Relaxed structures from a DFT study of gaseous POI2; name: diiodooxophosphorus

They can include metastable forms and fragments. An ion may have rearranged or come apart. Learned potentials proposed many of the starting structures.

The neutral form of POI2 (2 I, 1 O and 1 P atoms, doublet), relaxed in ωB97X-D3(BJ):
4
pbc="F F F"
P -0.206 -0.279 -0.426
O -0.362 0.743 -1.471
I -1.501 0.133 1.573
I 2.069 -0.597 0.324

The cation of POI2 (2 I, 1 O and 1 P atoms, charge +1, singlet), relaxed in ωB97X-D3(BJ):
4
pbc="F F F"
P -0.068 0.081 -0.225
O -0.463 0.551 -1.533
I -1.505 0.077 1.554
I 2.035 -0.709 0.203

The anion of POI2 (2 I, 1 O and 1 P atoms, charge -1, singlet), relaxed in ωB97X-D3(BJ):
4
pbc="F F F"
P -0.292 -0.52 -0.532
O -0.401 0.564 -1.53
I -1.46 0.363 1.646
I 2.152 -0.407 0.416
